Relaxed point defects in Sc6V7C12 (R-3)

Each is one defect in a periodic cell, named by the atoms that it adds and removes. Nearby atoms may have rearranged, and its site needn't be the most stable one. Unless it was free, the lattice is the bulk crystal's, which may come from another functional.

One interstitial H atom (C24HSc12V14), relaxed in r2SCAN with the lattice free:
51
Lattice="0 6.3889 5.0168 -5.5329 -3.1944 5.0168 0 0 15.0503" pbc="T T T"
C -1.776 -0.502 2.593
V -0.018 0.016 3.75
V -0.843 2.988 3.732
C -3.414 -0.911 4.928
C -1.34 1.277 4.91
Sc -1.755 -0.504 6.187
V -2.557 2.441 6.243
Sc -0.428 4.657 6.312
C -3.05 0.739 7.443
H -0.018 0.016 7.51
C -5.12 -1.397 7.61
C -0.908 3.003 7.577
Sc -4.242 1.981 8.708
V -2.18 4.203 8.749
V -3.388 -0.971 8.778
Sc -1.336 1.26 8.834
C -4.655 0.226 9.945
C -0.449 4.629 9.927
C -1.772 -0.499 10.111
C -2.518 2.494 10.092
Sc -5.132 -1.415 11.204
V -0.018 0.016 11.271
V -3.005 0.787 11.289
V -0.849 2.993 11.26
Sc -3.832 3.729 11.329
C -1.345 1.279 12.428
C -3.409 -0.915 12.46
C -4.223 1.947 12.626
C -2.16 4.14 12.594
Sc -1.737 -0.503 13.725
V -4.72 0.233 13.795
V -2.564 2.438 13.766
Sc -0.437 4.64 13.851
C -3.797 3.724 14.944
C -3.05 0.732 14.962
C -5.119 -1.403 15.127
C -0.914 3 15.109
Sc -4.232 1.965 16.22
V -3.389 -0.978 16.305
Sc -1.327 1.245 16.346
V -2.18 4.196 16.276
C -0.448 4.623 17.445
C -4.661 0.223 17.477
C -2.519 2.487 17.611
Sc -5.141 -1.431 18.742
V -3.011 0.784 18.811
Sc -3.814 3.729 18.867
C -4.228 1.948 20.144
C -2.155 4.136 20.126
V -4.726 0.237 21.322
C -3.793 3.728 22.461
